Relaxed structures from a DFT study of these cases:
- MoF6 adsorbed on Cu2O(100) with 5.6 bridging OH per nm² (a model of copper's native oxide)
- the reaction O-H* + MoF6 → O-MoF5* + HF on Cu2O(100) with 5.6 bridging OH per nm² (a model of copper's native oxide)
- the reaction MoF6 → MoF5* + F* on Cu2O(100) with 5.6 bridging OH per nm² (a model of copper's native oxide)

They can include metastable forms and reference structures, such as a clean host or a free molecule. Learned potentials proposed many of the starting structures, and made any amorphous part.

A slab (Cu64F6H16MoO40), relaxed in r2SCAN+rVV10 with the first 56 atoms held:
127
Lattice="11.9648 0 0 0 11.9648 0 0 0 27.5" pbc="T T F"
H 2.984 0.804 6.008
H 8.967 0.816 6.012
H 5.975 3.802 6.002
H 11.955 3.81 6.005
H 2.991 6.791 6.003
H 8.97 6.787 6
H -0.001 9.783 6.015
H 5.982 9.79 6.003
O 5.976 2.989 6.521
O 11.957 2.994 6.521
O 2.989 5.976 6.522
O 8.971 5.975 6.521
O 5.98 8.975 6.521
O 11.962 8.967 6.53
O 2.984 11.954 6.526
O 8.966 11.963 6.525
Cu 1.565 0.014 7.71
Cu 4.402 0.014 7.711
Cu 7.549 0.019 7.712
Cu 10.384 0.017 7.71
Cu 1.411 3.013 7.706
Cu 4.558 3.011 7.706
Cu 7.394 3.013 7.707
Cu 10.54 3.014 7.707
Cu 1.57 6.001 7.706
Cu 4.406 5.999 7.708
Cu 7.552 5.999 7.706
Cu 10.388 6.001 7.708
Cu 1.416 8.988 7.714
Cu 4.563 8.997 7.706
Cu 7.397 8.995 7.708
Cu 10.542 8.988 7.713
O 5.975 0.001 8.656
O 2.984 2.988 8.651
O 8.967 2.99 8.653
O 5.98 5.982 8.652
O 11.962 5.983 8.652
O 2.992 8.972 8.655
O 8.968 8.971 8.656
O 11.957 11.963 8.655
Cu 2.983 1.487 9.714
Cu 5.978 1.505 9.71
Cu 8.969 1.488 9.714
Cu 11.958 1.503 9.708
Cu 2.985 4.491 9.708
Cu 5.98 4.481 9.716
Cu 8.97 4.493 9.71
Cu 11.96 4.482 9.714
Cu 2.989 7.469 9.715
Cu 5.978 7.486 9.708
Cu 8.969 7.469 9.718
Cu 11.961 7.485 9.71
Cu 2.986 10.476 9.71
Cu 5.977 10.464 9.718
Cu 8.969 10.476 9.71
Cu 11.958 10.46 9.715
O 0.007 2.99 10.778
O 6.023 2.99 10.789
O 2.985 5.978 10.787
O 8.922 5.979 10.793
O 0.033 8.97 10.795
O 5.964 8.971 10.787
O 2.983 11.961 10.789
O 8.921 11.961 10.791
Cu 1.515 2.985 11.823
Cu 4.526 2.985 11.849
Cu 7.53 2.985 11.846
Cu 10.483 2.986 11.845
Cu 1.481 5.972 11.845
Cu 10.485 8.967 11.844
Cu 1.478 11.963 11.846
Cu 4.445 0.026 11.901
Cu 4.446 5.945 11.9
Cu 7.435 5.974 11.883
Cu 10.425 5.983 11.853
Cu 1.518 8.967 11.889
Cu 4.495 8.968 11.887
Cu 7.454 8.968 11.862
Cu 7.435 11.963 11.882
Cu 10.423 11.952 11.852
O 3.015 2.984 12.874
O 9.015 2.985 12.93
O 11.939 5.997 12.895
O 8.973 8.967 12.891
O 11.936 11.938 12.895
O 5.94 0.023 12.963
O 5.94 5.948 12.964
O 3.019 8.967 12.97
Cu 2.76 1.428 13.839
Cu 2.765 4.539 13.84
Cu 9.025 1.412 13.89
Cu 11.891 1.537 13.861
Cu 6.266 1.558 13.909
Cu 6.269 4.413 13.909
Cu 11.892 4.433 13.861
Cu 9.024 4.558 13.889
Cu 2.813 7.41 13.915
Cu 9.002 7.422 13.876
Cu 5.949 7.521 13.899
Cu 11.909 7.551 13.875
Cu 5.948 10.415 13.9
Cu 11.905 10.384 13.875
Cu 2.812 10.525 13.915
Cu 9.002 10.513 13.876
O 2.455 0.007 14.977
O 6.697 2.985 14.976
O 11.738 2.985 14.982
O 2.46 5.961 14.976
O 8.958 6.003 15.042
O 5.845 8.968 15.03
O 8.956 11.932 15.043
O 11.793 8.967 15.056
F 3.665 2.987 15.518
H 9.71 6.008 15.646
H 9.706 11.926 15.65
H 0.423 2.985 15.702
H 0.573 8.969 15.67
H 6.554 8.967 15.684
H 2.956 0.108 15.802
H 6.249 2.986 15.836
H 2.958 5.861 15.802
F 1.626 2.981 17.125
F 3.513 1.092 17.329
F 3.499 4.878 17.335
Mo 3.484 2.985 17.416
F 5.357 2.992 17.454
F 3.276 2.979 19.24

A slab (Cu64F6H16MoO40), relaxed in r2SCAN+rVV10 with the first 56 atoms held:
127
Lattice="11.9648 0 0 0 11.9648 0 0 0 27.5" pbc="T T F"
H 2.984 0.804 6.008
H 8.967 0.816 6.012
H 5.975 3.802 6.002
H 11.955 3.81 6.005
H 2.991 6.791 6.003
H 8.97 6.787 6
H -0.001 9.783 6.015
H 5.982 9.79 6.003
O 5.976 2.989 6.521
O 11.957 2.994 6.521
O 2.989 5.976 6.522
O 8.971 5.975 6.521
O 5.98 8.975 6.521
O 11.962 8.967 6.53
O 2.984 11.954 6.526
O 8.966 11.963 6.525
Cu 1.565 0.014 7.71
Cu 4.402 0.014 7.711
Cu 7.549 0.019 7.712
Cu 10.384 0.017 7.71
Cu 1.411 3.013 7.706
Cu 4.558 3.011 7.706
Cu 7.394 3.013 7.707
Cu 10.54 3.014 7.707
Cu 1.57 6.001 7.706
Cu 4.406 5.999 7.708
Cu 7.552 5.999 7.706
Cu 10.388 6.001 7.708
Cu 1.416 8.988 7.714
Cu 4.563 8.997 7.706
Cu 7.397 8.995 7.708
Cu 10.542 8.988 7.713
O 5.975 0.001 8.656
O 2.984 2.988 8.651
O 8.967 2.99 8.653
O 5.98 5.982 8.652
O 11.962 5.983 8.652
O 2.992 8.972 8.655
O 8.968 8.971 8.656
O 11.957 11.963 8.655
Cu 2.983 1.487 9.714
Cu 5.978 1.505 9.71
Cu 8.969 1.488 9.714
Cu 11.958 1.503 9.708
Cu 2.985 4.491 9.708
Cu 5.98 4.481 9.716
Cu 8.97 4.493 9.71
Cu 11.96 4.482 9.714
Cu 2.989 7.469 9.715
Cu 5.978 7.486 9.708
Cu 8.969 7.469 9.718
Cu 11.961 7.485 9.71
Cu 2.986 10.476 9.71
Cu 5.977 10.464 9.718
Cu 8.969 10.476 9.71
Cu 11.958 10.46 9.715
O 8.916 -0.001 10.791
O 0.04 2.99 10.791
O 5.965 2.99 10.788
O 2.987 5.976 10.787
O 8.918 5.976 10.794
O 0.008 8.97 10.78
O 6.024 8.971 10.789
O 2.984 11.963 10.789
Cu 10.42 0.002 11.85
Cu 10.492 2.987 11.841
Cu 1.481 5.98 11.842
Cu 1.516 8.97 11.824
Cu 4.527 8.97 11.848
Cu 7.53 8.967 11.847
Cu 10.484 8.967 11.846
Cu 1.478 11.955 11.845
Cu 1.525 2.985 11.888
Cu 4.498 2.985 11.889
Cu 7.458 2.987 11.859
Cu 4.446 6.011 11.902
Cu 7.432 5.982 11.886
Cu 10.423 5.969 11.851
Cu 4.445 11.922 11.902
Cu 7.431 11.952 11.884
O 11.934 0.016 12.891
O 8.979 2.986 12.887
O 11.939 5.955 12.891
O 3.017 8.971 12.873
O 9.016 8.966 12.93
O 3.023 2.982 12.973
O 5.937 6.016 12.969
O 5.937 11.916 12.968
Cu 2.765 7.415 13.837
Cu 2.756 10.525 13.84
Cu 2.808 1.424 13.914
Cu 9.003 1.44 13.871
Cu 5.981 1.531 13.892
Cu 11.909 1.571 13.871
Cu 5.978 4.436 13.894
Cu 11.911 4.402 13.871
Cu 2.817 4.544 13.912
Cu 9.006 4.532 13.873
Cu 9.03 7.393 13.891
Cu 6.282 7.546 13.916
Cu 11.894 7.52 13.857
Cu 6.282 10.386 13.915
Cu 11.891 10.416 13.857
Cu 9.029 10.54 13.888
O 8.965 0.022 15.04
O 5.908 2.983 15.018
O 8.968 5.948 15.044
O 2.463 5.992 14.972
O 6.728 8.966 14.986
O 11.743 8.968 14.979
O 2.448 11.944 14.978
O 11.799 2.986 15.054
F 3.697 8.974 15.509
H 9.718 0.029 15.643
H 9.724 5.941 15.644
H 0.581 2.985 15.665
H 6.632 2.984 15.655
H 0.433 8.969 15.695
H 2.965 6.093 15.796
H 6.283 8.967 15.849
H 2.953 11.843 15.8
F 1.647 8.975 17.102
F 3.529 7.083 17.316
F 3.535 10.869 17.316
Mo 3.505 8.976 17.403
F 5.379 8.973 17.453
F 3.268 8.977 19.222

A slab (Cu64F6H16MoO40), relaxed in r2SCAN+rVV10 with the first 56 atoms held:
127
Lattice="11.9648 0 0 0 11.9648 0 0 0 27.5" pbc="T T F"
H 2.984 0.804 6.008
H 8.967 0.816 6.012
H 5.975 3.802 6.002
H 11.955 3.81 6.005
H 2.991 6.791 6.003
H 8.97 6.787 6
H -0.001 9.783 6.015
H 5.982 9.79 6.003
O 5.976 2.989 6.521
O 11.957 2.994 6.521
O 2.989 5.976 6.522
O 8.971 5.975 6.521
O 5.98 8.975 6.521
O 11.962 8.967 6.53
O 2.984 11.954 6.526
O 8.966 11.963 6.525
Cu 1.565 0.014 7.71
Cu 4.402 0.014 7.711
Cu 7.549 0.019 7.712
Cu 10.384 0.017 7.71
Cu 1.411 3.013 7.706
Cu 4.558 3.011 7.706
Cu 7.394 3.013 7.707
Cu 10.54 3.014 7.707
Cu 1.57 6.001 7.706
Cu 4.406 5.999 7.708
Cu 7.552 5.999 7.706
Cu 10.388 6.001 7.708
Cu 1.416 8.988 7.714
Cu 4.563 8.997 7.706
Cu 7.397 8.995 7.708
Cu 10.542 8.988 7.713
O 5.975 0.001 8.656
O 2.984 2.988 8.651
O 8.967 2.99 8.653
O 5.98 5.982 8.652
O 11.962 5.983 8.652
O 2.992 8.972 8.655
O 8.968 8.971 8.656
O 11.957 11.963 8.655
Cu 2.983 1.487 9.714
Cu 5.978 1.505 9.71
Cu 8.969 1.488 9.714
Cu 11.958 1.503 9.708
Cu 2.985 4.491 9.708
Cu 5.98 4.481 9.716
Cu 8.97 4.493 9.71
Cu 11.96 4.482 9.714
Cu 2.989 7.469 9.715
Cu 5.978 7.486 9.708
Cu 8.969 7.469 9.718
Cu 11.961 7.485 9.71
Cu 2.986 10.476 9.71
Cu 5.977 10.464 9.718
Cu 8.969 10.476 9.71
Cu 11.958 10.46 9.715
O -0.001 2.991 10.784
O 5.984 2.99 10.792
O 3.047 5.975 10.787
O 8.966 5.978 10.785
O 5.953 8.97 10.791
O 11.91 8.97 10.79
O 2.978 11.962 10.792
O 8.982 11.963 10.794
Cu 10.484 5.988 11.816
Cu 4.441 8.989 11.842
Cu 1.492 0.005 11.874
Cu 10.464 0.016 11.889
Cu 1.485 2.987 11.865
Cu 4.494 2.958 11.867
Cu 7.475 2.983 11.868
Cu 10.483 2.998 11.872
Cu 1.557 6.001 11.857
Cu 4.528 5.958 11.879
Cu 7.499 5.977 11.882
Cu 1.425 8.969 11.876
Cu 7.429 8.973 11.882
Cu 10.422 8.973 11.875
Cu 4.47 11.948 11.87
Cu 7.487 11.941 11.869
O 2.989 2.954 12.921
O 8.98 2.989 12.925
O 0.027 6.012 12.853
O 2.939 8.976 12.906
O 8.922 8.998 12.943
O 5.98 11.922 12.922
O 0.005 0.034 12.952
O 6.021 5.951 12.962
Cu 3.195 7.351 13.748
Cu 11.953 4.443 13.829
Cu 11.817 7.582 13.827
Cu 2.929 1.4 13.895
Cu 8.956 1.435 13.895
Cu 5.989 1.519 13.88
Cu 0.028 1.595 13.921
Cu 6.022 4.366 13.885
Cu 3.086 4.518 13.866
Cu 9.052 4.551 13.882
Cu 9.009 7.43 13.891
Cu 5.922 7.532 13.892
Cu 5.852 10.377 13.906
Cu 11.861 10.44 13.912
Cu 2.929 10.527 13.892
Cu 8.936 10.561 13.903
O 5.912 2.942 15.048
O 11.899 3.05 15.038
O 3.294 5.958 15.039
O 9.01 5.985 15.032
O 11.603 8.993 15.004
O 8.852 0.022 15.069
O 5.836 8.948 15.066
O 2.796 11.945 15.062
H 4.184 5.925 15.426
F 0.84 6.213 15.431
H 9.769 6.008 15.627
H 5.034 8.9 15.603
H 9.597 0.009 15.683
H 6.649 2.933 15.671
H 0.668 3.144 15.661
H 3.502 11.955 15.719
H 0.241 8.898 15.756
F 2.644 8.078 16.231
F 1.993 4.508 16.72
Mo 2.05 6.387 16.909
F 3.859 6.326 17.408
F 0.632 7.502 17.434
F 1.817 5.958 18.687

A slab (Cu64F6H16MoO40), relaxed in r2SCAN+rVV10 with the first 56 atoms held:
127
Lattice="11.9648 0 0 0 11.9648 0 0 0 27.5" pbc="T T F"
H 2.984 0.804 6.008
H 8.967 0.816 6.012
H 5.975 3.802 6.002
H 11.955 3.81 6.005
H 2.991 6.791 6.003
H 8.97 6.787 6
H -0.001 9.783 6.015
H 5.982 9.79 6.003
O 5.976 2.989 6.521
O 11.957 2.994 6.521
O 2.989 5.976 6.522
O 8.971 5.975 6.521
O 5.98 8.975 6.521
O 11.962 8.967 6.53
O 2.984 11.954 6.526
O 8.966 11.963 6.525
Cu 1.565 0.014 7.71
Cu 4.402 0.014 7.711
Cu 7.549 0.019 7.712
Cu 10.384 0.017 7.71
Cu 1.411 3.013 7.706
Cu 4.558 3.011 7.706
Cu 7.394 3.013 7.707
Cu 10.54 3.014 7.707
Cu 1.57 6.001 7.706
Cu 4.406 5.999 7.708
Cu 7.552 5.999 7.706
Cu 10.388 6.001 7.708
Cu 1.416 8.988 7.714
Cu 4.563 8.997 7.706
Cu 7.397 8.995 7.708
Cu 10.542 8.988 7.713
O 5.975 0.001 8.656
O 2.984 2.988 8.651
O 8.967 2.99 8.653
O 5.98 5.982 8.652
O 11.962 5.983 8.652
O 2.992 8.972 8.655
O 8.968 8.971 8.656
O 11.957 11.963 8.655
Cu 2.983 1.487 9.714
Cu 5.978 1.505 9.71
Cu 8.969 1.488 9.714
Cu 11.958 1.503 9.708
Cu 2.985 4.491 9.708
Cu 5.98 4.481 9.716
Cu 8.97 4.493 9.71
Cu 11.96 4.482 9.714
Cu 2.989 7.469 9.715
Cu 5.978 7.486 9.708
Cu 8.969 7.469 9.718
Cu 11.961 7.485 9.71
Cu 2.986 10.476 9.71
Cu 5.977 10.464 9.718
Cu 8.969 10.476 9.71
Cu 11.958 10.46 9.715
O 0.011 2.991 10.788
O 5.965 2.99 10.794
O 2.997 5.976 10.789
O 9.022 5.977 10.792
O 5.961 8.971 10.783
O 11.916 8.969 10.791
O 2.969 11.961 10.79
O 8.961 11.963 10.788
Cu 7.519 5.949 11.846
Cu 4.446 8.973 11.817
Cu 4.446 0.013 11.883
Cu 7.467 0.019 11.858
Cu 1.489 2.973 11.88
Cu 4.481 2.961 11.883
Cu 7.465 2.988 11.863
Cu 10.484 2.988 11.859
Cu 1.536 5.996 11.904
Cu 4.498 5.959 11.854
Cu 10.506 5.978 11.885
Cu 1.449 8.955 11.851
Cu 7.441 8.967 11.864
Cu 10.414 8.967 11.855
Cu 1.478 11.932 11.863
Cu 10.447 11.961 11.867
O 5.965 0.064 12.914
O 8.98 2.987 12.909
O 6.015 5.902 12.893
O 2.959 8.955 12.881
O 8.926 8.969 12.934
O 11.947 11.957 12.926
O 2.982 2.935 12.951
O 0.038 5.99 12.964
Cu 3.164 7.381 13.84
Cu 5.917 7.481 13.82
Cu 2.821 1.399 13.935
Cu 8.94 1.43 13.879
Cu 5.981 1.585 13.928
Cu 11.891 1.559 13.881
Cu 5.995 4.375 13.91
Cu 11.915 4.422 13.908
Cu 3.127 4.482 13.916
Cu 8.922 4.542 13.879
Cu 8.884 7.398 13.885
Cu 11.764 7.542 13.911
Cu 11.773 10.397 13.879
Cu 2.788 10.511 13.865
Cu 5.9 10.467 13.856
Cu 8.896 10.543 13.883
O 5.681 8.967 14.866
O 8.807 0.011 15.046
O 3.432 5.941 14.964
O 8.782 5.963 15.044
O 11.459 8.98 15.007
O 2.494 11.926 15.014
O 5.893 2.983 15.115
O 11.776 2.985 15.052
F 2.645 8.834 15.585
H 0.541 2.964 15.683
H 6.636 2.984 15.73
H 9.512 5.98 15.675
H 9.545 11.955 15.668
H 2.942 6.031 15.795
H 6.042 8.938 15.757
H 0.054 9.008 15.799
H 2.992 11.824 15.837
F 2.371 6.951 17.386
F 4.559 8.381 17.395
F 0.938 9.212 17.425
F 3.267 10.624 17.436
Mo 2.767 8.804 17.497
F 2.621 8.807 19.336

A slab (Cu64F6H16MoO40), relaxed in r2SCAN+rVV10 with the first 56 atoms held:
127
Lattice="11.9648 0 0 0 11.9648 0 0 0 27.5" pbc="T T F"
H 2.984 0.804 6.008
H 8.967 0.816 6.012
H 5.975 3.802 6.002
H 11.955 3.81 6.005
H 2.991 6.791 6.003
H 8.97 6.787 6
H -0.001 9.783 6.015
H 5.982 9.79 6.003
O 5.976 2.989 6.521
O 11.957 2.994 6.521
O 2.989 5.976 6.522
O 8.971 5.975 6.521
O 5.98 8.975 6.521
O 11.962 8.967 6.53
O 2.984 11.954 6.526
O 8.966 11.963 6.525
Cu 1.565 0.014 7.71
Cu 4.402 0.014 7.711
Cu 7.549 0.019 7.712
Cu 10.384 0.017 7.71
Cu 1.411 3.013 7.706
Cu 4.558 3.011 7.706
Cu 7.394 3.013 7.707
Cu 10.54 3.014 7.707
Cu 1.57 6.001 7.706
Cu 4.406 5.999 7.708
Cu 7.552 5.999 7.706
Cu 10.388 6.001 7.708
Cu 1.416 8.988 7.714
Cu 4.563 8.997 7.706
Cu 7.397 8.995 7.708
Cu 10.542 8.988 7.713
O 5.975 0.001 8.656
O 2.984 2.988 8.651
O 8.967 2.99 8.653
O 5.98 5.982 8.652
O 11.962 5.983 8.652
O 2.992 8.972 8.655
O 8.968 8.971 8.656
O 11.957 11.963 8.655
Cu 2.983 1.487 9.714
Cu 5.978 1.505 9.71
Cu 8.969 1.488 9.714
Cu 11.958 1.503 9.708
Cu 2.985 4.491 9.708
Cu 5.98 4.481 9.716
Cu 8.97 4.493 9.71
Cu 11.96 4.482 9.714
Cu 2.989 7.469 9.715
Cu 5.978 7.486 9.708
Cu 8.969 7.469 9.718
Cu 11.961 7.485 9.71
Cu 2.986 10.476 9.71
Cu 5.977 10.464 9.718
Cu 8.969 10.476 9.71
Cu 11.958 10.46 9.715
O 5.93 2.991 10.791
O 11.944 2.99 10.785
O 2.964 5.976 10.789
O 8.997 5.979 10.792
O 0.002 8.97 10.791
O 6.029 8.97 10.791
O 3.002 11.962 10.785
O 8.945 11.962 10.788
Cu 1.498 0.013 11.835
Cu 10.442 2.97 11.844
Cu 7.495 5.977 11.849
Cu 1.509 8.972 11.844
Cu 4.526 8.953 11.847
Cu 10.448 11.95 11.842
Cu 1.44 2.971 11.899
Cu 4.441 2.984 11.877
Cu 7.429 2.992 11.855
Cu 1.488 5.958 11.887
Cu 4.465 5.973 11.854
Cu 10.473 5.983 11.889
Cu 7.514 8.971 11.885
Cu 10.508 8.99 11.907
Cu 4.492 11.956 11.857
Cu 7.447 11.96 11.852
O 11.958 0.006 12.873
O 2.942 2.98 12.95
O 8.94 2.999 12.898
O 5.985 5.975 12.891
O 3.017 8.925 12.889
O 5.97 11.96 12.94
O 11.963 5.964 12.966
O 9.011 8.983 12.967
Cu 11.709 1.563 13.842
Cu 0.244 10.403 13.828
Cu 3.085 1.426 13.907
Cu 8.801 1.442 13.866
Cu 5.941 1.569 13.891
Cu 5.963 4.426 13.873
Cu 11.762 4.419 13.926
Cu 2.998 4.533 13.914
Cu 8.895 4.559 13.868
Cu 3.022 7.38 13.883
Cu 8.916 7.416 13.909
Cu 0.191 7.513 13.92
Cu 5.95 7.523 13.872
Cu 5.933 10.386 13.892
Cu 3.087 10.487 13.851
Cu 8.789 10.538 13.911
O 8.511 0.023 14.997
O 5.851 3.012 15.043
O 11.388 2.979 14.986
O 5.831 8.94 15.038
O 0.547 8.974 14.954
O 3.302 11.923 14.971
O 2.938 5.965 15.062
O 8.779 5.976 15.051
F 11.649 11.886 15.566
H 6.581 3 15.673
H 3.675 5.965 15.684
H 9.51 5.953 15.68
H 6.553 8.95 15.677
H 9.07 0.051 15.789
H 11.865 2.868 15.822
H 0.083 9.074 15.8
H 2.736 11.88 15.757
F 1.653 11.536 17.228
F 9.952 0.236 17.44
F 0.275 1.752 17.373
F 11.515 10.002 17.38
Mo 11.8 11.877 17.48
F 11.707 11.903 19.314

A slab (Cu64F6H16MoO40), relaxed in r2SCAN+rVV10 with the first 56 atoms held:
127
Lattice="11.9648 0 0 0 11.9648 0 0 0 27.5" pbc="T T F"
H 2.984 0.804 6.008
H 8.967 0.816 6.012
H 5.975 3.802 6.002
H 11.955 3.81 6.005
H 2.991 6.791 6.003
H 8.97 6.787 6
H -0.001 9.783 6.015
H 5.982 9.79 6.003
O 5.976 2.989 6.521
O 11.957 2.994 6.521
O 2.989 5.976 6.522
O 8.971 5.975 6.521
O 5.98 8.975 6.521
O 11.962 8.967 6.53
O 2.984 11.954 6.526
O 8.966 11.963 6.525
Cu 1.565 0.014 7.71
Cu 4.402 0.014 7.711
Cu 7.549 0.019 7.712
Cu 10.384 0.017 7.71
Cu 1.411 3.013 7.706
Cu 4.558 3.011 7.706
Cu 7.394 3.013 7.707
Cu 10.54 3.014 7.707
Cu 1.57 6.001 7.706
Cu 4.406 5.999 7.708
Cu 7.552 5.999 7.706
Cu 10.388 6.001 7.708
Cu 1.416 8.988 7.714
Cu 4.563 8.997 7.706
Cu 7.397 8.995 7.708
Cu 10.542 8.988 7.713
O 5.975 0.001 8.656
O 2.984 2.988 8.651
O 8.967 2.99 8.653
O 5.98 5.982 8.652
O 11.962 5.983 8.652
O 2.992 8.972 8.655
O 8.968 8.971 8.656
O 11.957 11.963 8.655
Cu 2.983 1.487 9.714
Cu 5.978 1.505 9.71
Cu 8.969 1.488 9.714
Cu 11.958 1.503 9.708
Cu 2.985 4.491 9.708
Cu 5.98 4.481 9.716
Cu 8.97 4.493 9.71
Cu 11.96 4.482 9.714
Cu 2.989 7.469 9.715
Cu 5.978 7.486 9.708
Cu 8.969 7.469 9.718
Cu 11.961 7.485 9.71
Cu 2.986 10.476 9.71
Cu 5.977 10.464 9.718
Cu 8.969 10.476 9.71
Cu 11.958 10.46 9.715
O 8.918 -0.001 10.792
O 0.038 2.99 10.791
O 5.963 2.99 10.788
O 2.982 5.976 10.787
O 8.921 5.976 10.794
O 0.011 8.97 10.781
O 6.025 8.971 10.789
O 2.981 11.963 10.789
Cu 10.491 2.987 11.84
Cu 1.478 5.981 11.845
Cu 1.519 8.968 11.825
Cu 7.531 8.968 11.847
Cu 10.487 8.968 11.847
Cu 1.477 11.954 11.847
Cu 10.421 0.002 11.852
Cu 1.522 2.985 11.888
Cu 4.495 2.986 11.887
Cu 7.456 2.988 11.858
Cu 4.443 6.008 11.899
Cu 7.434 5.979 11.883
Cu 10.424 5.971 11.854
Cu 4.53 8.968 11.852
Cu 4.443 11.927 11.902
Cu 7.432 11.956 11.883
O 11.934 0.014 12.894
O 8.978 2.988 12.885
O 11.938 5.958 12.896
O 3.019 8.967 12.876
O 9.017 8.969 12.93
O 3.02 2.984 12.972
O 5.937 6.009 12.962
O 5.937 11.926 12.964
Cu 2.765 7.413 13.842
Cu 2.765 10.522 13.841
Cu 2.814 1.425 13.915
Cu 8.989 1.442 13.87
Cu 5.968 1.539 13.892
Cu 11.907 1.569 13.872
Cu 5.965 4.434 13.893
Cu 11.907 4.403 13.873
Cu 2.815 4.544 13.914
Cu 8.997 4.533 13.872
Cu 9.02 7.396 13.889
Cu 6.271 7.544 13.906
Cu 11.893 7.522 13.863
Cu 6.267 10.391 13.91
Cu 11.892 10.415 13.863
Cu 9.014 10.543 13.887
O 8.935 0.024 15.039
O 5.882 2.987 15.024
O 2.46 5.99 14.977
O 8.95 5.951 15.041
O 6.706 8.967 14.977
O 11.743 8.969 14.986
O 2.462 11.943 14.978
O 11.792 2.985 15.053
F 3.684 8.963 15.514
H 9.683 0.032 15.648
H 9.7 5.945 15.648
H 0.572 2.986 15.666
H 6.601 2.987 15.667
H 0.433 8.97 15.702
H 2.961 6.09 15.802
H 6.26 8.964 15.838
H 2.968 11.843 15.8
F 1.645 8.985 17.123
F 3.51 7.082 17.335
F 3.539 10.867 17.325
Mo 3.503 8.975 17.412
F 5.376 8.959 17.45
F 3.291 8.991 19.235

A slab (Cu64F6H16MoO40), relaxed in r2SCAN+rVV10 with the first 56 atoms held:
127
Lattice="11.9648 0 0 0 11.9648 0 0 0 27.5" pbc="T T F"
H 2.984 0.804 6.008
H 8.967 0.816 6.012
H 5.975 3.802 6.002
H 11.955 3.81 6.005
H 2.991 6.791 6.003
H 8.97 6.787 6
H -0.001 9.783 6.015
H 5.982 9.79 6.003
O 5.976 2.989 6.521
O 11.957 2.994 6.521
O 2.989 5.976 6.522
O 8.971 5.975 6.521
O 5.98 8.975 6.521
O 11.962 8.967 6.53
O 2.984 11.954 6.526
O 8.966 11.963 6.525
Cu 1.565 0.014 7.71
Cu 4.402 0.014 7.711
Cu 7.549 0.019 7.712
Cu 10.384 0.017 7.71
Cu 1.411 3.013 7.706
Cu 4.558 3.011 7.706
Cu 7.394 3.013 7.707
Cu 10.54 3.014 7.707
Cu 1.57 6.001 7.706
Cu 4.406 5.999 7.708
Cu 7.552 5.999 7.706
Cu 10.388 6.001 7.708
Cu 1.416 8.988 7.714
Cu 4.563 8.997 7.706
Cu 7.397 8.995 7.708
Cu 10.542 8.988 7.713
O 5.975 0.001 8.656
O 2.984 2.988 8.651
O 8.967 2.99 8.653
O 5.98 5.982 8.652
O 11.962 5.983 8.652
O 2.992 8.972 8.655
O 8.968 8.971 8.656
O 11.957 11.963 8.655
Cu 2.983 1.487 9.714
Cu 5.978 1.505 9.71
Cu 8.969 1.488 9.714
Cu 11.958 1.503 9.708
Cu 2.985 4.491 9.708
Cu 5.98 4.481 9.716
Cu 8.97 4.493 9.71
Cu 11.96 4.482 9.714
Cu 2.989 7.469 9.715
Cu 5.978 7.486 9.708
Cu 8.969 7.469 9.718
Cu 11.961 7.485 9.71
Cu 2.986 10.476 9.71
Cu 5.977 10.464 9.718
Cu 8.969 10.476 9.71
Cu 11.958 10.46 9.715
O 6.045 2.99 10.79
O 11.958 2.99 10.771
O 2.994 5.979 10.788
O 8.909 5.979 10.795
O 0.047 8.97 10.797
O 5.952 8.971 10.788
O 2.992 11.96 10.79
O 8.906 11.961 10.793
Cu 1.512 2.985 11.793
Cu 4.534 2.985 11.827
Cu 10.479 2.986 11.844
Cu 1.478 5.978 11.831
Cu 10.417 5.991 11.845
Cu 10.492 8.967 11.837
Cu 10.414 11.944 11.843
Cu 1.475 11.956 11.833
Cu 4.449 0.044 11.91
Cu 7.425 0.006 11.891
Cu 7.546 2.986 11.855
Cu 4.451 5.927 11.908
Cu 7.427 5.965 11.892
Cu 1.53 8.968 11.899
Cu 4.489 8.968 11.896
Cu 7.447 8.968 11.856
O 3.015 2.982 12.833
O 9.028 2.985 12.948
O 11.934 6.009 12.881
O 8.971 8.967 12.877
O 11.93 11.926 12.881
O 5.938 0.059 12.984
O 5.939 5.914 12.984
O 3.024 8.967 12.994
Cu 2.739 1.439 13.808
Cu 11.887 1.527 13.847
Cu 11.889 4.443 13.847
Cu 2.743 4.527 13.807
Cu 9.05 1.413 13.906
Cu 6.329 1.575 13.938
Cu 6.33 4.399 13.939
Cu 9.051 4.558 13.906
Cu 2.818 7.399 13.924
Cu 9.012 7.432 13.875
Cu 5.952 7.502 13.895
Cu 11.916 7.556 13.872
Cu 5.952 10.436 13.895
Cu 11.914 10.379 13.872
Cu 2.815 10.535 13.925
Cu 9.01 10.503 13.875
O 2.435 0.03 14.957
O 6.828 2.986 14.998
O 11.751 2.985 14.952
O 2.443 5.937 14.955
O 8.989 6.014 15.044
O 5.857 8.969 14.998
O 8.985 11.921 15.043
O 11.801 8.967 15.058
F 3.897 2.975 15.417
H 0.466 2.984 15.651
H 9.734 6.029 15.656
H 0.579 8.968 15.675
H 6.544 8.968 15.674
H 9.729 11.906 15.657
H 2.933 0.167 15.783
H 2.943 5.8 15.779
H 6.394 2.986 15.869
F 1.74 2.98 16.867
F 3.65 1.073 17.193
F 3.662 4.893 17.185
Mo 3.602 2.983 17.303
F 5.492 2.978 17.424
F 3.197 2.997 19.081
